Relaxed surfaces of ScSnAu (F-43m)

Miller indices refer to the conventional cell with roughly a = 6.4 Å. A slab's termination, or an adsorbate's site, needn't be the most stable one. Unless it was free, the lattice is the bulk crystal's, which may come from another functional.

A (110) slab (4 Au, 4 Sc and 4 Sn atoms), relaxed in RPBE:
12
Lattice="4.6457 0 0 0 6.57 0 0 0 21.8685" pbc="T T F"
Sn 0 3.422 7.176
Au 2.323 1.716 7.502
Sc 0 0.017 7.601
Sn 2.323 6.496 9.744
Sc 2.323 3.22 9.759
Au 0 4.839 9.786
Au 2.323 1.554 12.083
Sn 0 3.211 12.125
Sc 0 6.505 12.11
Sc 2.323 3.302 14.268
Au 0 5.001 14.367
Sn 2.323 0.137 14.693

A (110) slab with H added as an adsorbate (8 Au, 1 H, 8 Sc and 8 Sn atoms), relaxed in RPBE with the first 12 atoms held:
25
Lattice="4.6457 6.57 0 -4.6457 6.57 0 0 0 21.8685" pbc="T T F"
Sn 0 3.422 5.926
Sn 0 9.992 5.926
Au -2.323 8.286 6.252
Au 2.323 8.286 6.252
Sc 0 0.017 6.351
Sc 0 6.587 6.351
Au 0 4.839 8.536
Sn -2.323 6.496 8.494
Sn 2.323 6.496 8.494
Sc -2.323 9.79 8.509
Sc 2.323 9.79 8.509
Au 0 11.409 8.536
Sn -0.009 3.218 10.827
Au -2.333 8.118 10.827
Au 2.335 8.11 10.846
Sc 0.003 6.487 10.904
Sn 0.005 9.749 10.887
Sc 0.003 13.06 10.871
Sc 2.255 3.243 13.044
Sc -2.243 3.23 13.1
Au -0.008 11.509 13.113
Au -0.001 4.928 13.194
Sn 2.29 6.636 13.409
Sn -2.323 6.671 13.389
H -0.49 3.562 14.268

A (110) slab with H added as an adsorbate (8 Au, 1 H, 8 Sc and 8 Sn atoms), relaxed in RPBE with the first 12 atoms held:
25
Lattice="4.6457 6.57 0 -4.6457 6.57 0 0 0 21.8685" pbc="T T F"
Sn 0 3.422 5.926
Sn 0 9.992 5.926
Au -2.323 8.286 6.252
Au 2.323 8.286 6.252
Sc 0 0.017 6.351
Sc 0 6.587 6.351
Au 0 4.839 8.536
Sn -2.323 6.496 8.494
Sn 2.323 6.496 8.494
Sc -2.323 9.79 8.509
Sc 2.323 9.79 8.509
Au 0 11.409 8.536
Au -2.305 8.112 10.84
Au 2.305 8.112 10.84
Sn 0 9.786 10.807
Sn 0 3.169 10.897
Sc 0 6.473 10.887
Sc 0 13.072 10.89
Au 0 4.902 13.12
Sc -2.195 9.783 13.086
Sc 2.195 9.783 13.086
Au 0 11.528 13.168
Sn -2.323 6.639 13.404
Sn 2.323 6.639 13.404
H 0 10.022 14.159

A (110) slab with CO added as an adsorbate (8 Au, 1 C, 1 O, 8 Sc and 8 Sn atoms), relaxed in RPBE with the first 12 atoms held:
26
Lattice="4.6457 6.57 0 -4.6457 6.57 0 0 0 21.8685" pbc="T T F"
Sn 0 3.422 5.926
Sn 0 9.992 5.926
Au -2.323 8.286 6.252
Au 2.323 8.286 6.252
Sc 0 0.017 6.351
Sc 0 6.587 6.351
Au 0 4.839 8.536
Sn -2.323 6.496 8.494
Sn 2.323 6.496 8.494
Sc -2.323 9.79 8.509
Sc 2.323 9.79 8.509
Au 0 11.409 8.536
Au -2.323 8.125 10.827
Au 2.322 8.121 10.826
Sn -0.001 3.203 10.875
Sc 0.008 6.508 10.859
Sn 0.002 9.776 10.861
Sc -0.004 13.077 10.869
Sc 2.32 9.839 13.016
Au 0.012 4.991 13.107
Sc -2.302 9.844 13.079
Au -0.022 11.544 13.115
Sn -2.331 6.628 13.354
Sn 2.322 6.704 13.436
C -1.295 9.272 15.049
O -0.807 9.04 16.074

A (110) slab with CO added as an adsorbate (8 Au, 1 C, 1 O, 8 Sc and 8 Sn atoms), relaxed in RPBE with the first 12 atoms held:
26
Lattice="4.6457 6.57 0 -4.6457 6.57 0 0 0 21.8685" pbc="T T F"
Sn 0 3.422 5.926
Sn 0 9.992 5.926
Au -2.323 8.286 6.252
Au 2.323 8.286 6.252
Sc 0 0.017 6.351
Sc 0 6.587 6.351
Au 0 4.839 8.536
Sn -2.323 6.496 8.494
Sn 2.323 6.496 8.494
Sc -2.323 9.79 8.509
Sc 2.323 9.79 8.509
Au 0 11.409 8.536
Sn 0.012 3.209 10.832
Sc 0.014 6.565 10.812
Au -2.349 8.121 10.849
Au 2.343 8.142 10.824
Sn -0.022 9.756 10.889
Sc -0.004 13.046 10.882
Sc -2.246 3.219 13.099
Au -0.009 5.078 13.053
Au -0.051 11.453 13.114
Sc 2.202 3.139 13.183
Sn 2.354 6.636 13.35
Sn -2.385 6.575 13.366
C -0.367 2.962 14.24
O 0.681 2.717 14.813
